Relaxed structures: LaFeCN

In LaFeCN, a fraction x of the Fe atoms was replaced by Al. Every composition used one cell of 16 atoms with 4 of these sites, and the atoms and the lattice relaxed.

LaFeCN (P4/nmm), relaxed in PBEsol (GPAW):
{"group": "P4/nmm", "origin": 2, "cell": {"a": 3.603, "c": 7.365}, "sites": [["C", "2c", 0.25, 0.25, 0.8655], ["Fe", "2a", 0.25, 0.75, 0], ["La", "2c", 0.25, 0.25, 0.3212], ["N", "2c", 0.25, 0.25, 0.6698]]}

La4Al3FeC4N4 (I-42m), spin-polarized, relaxed in PBEsol (GPAW):
{"group": "I-42m", "cell": {"a": 5.139, "c": 15.629}, "sites": [["Al", "2b", 0, 0, 0.5], ["Al", "4c", 0, 0.5, 0], ["C", "8i", 0.2404, 0.2404, 0.4192], ["Fe", "2a", 0, 0, 0], ["La", "8i", 0.2442, 0.2442, 0.1664], ["N", "8i", 0.2432, 0.2432, 0.3269]]}
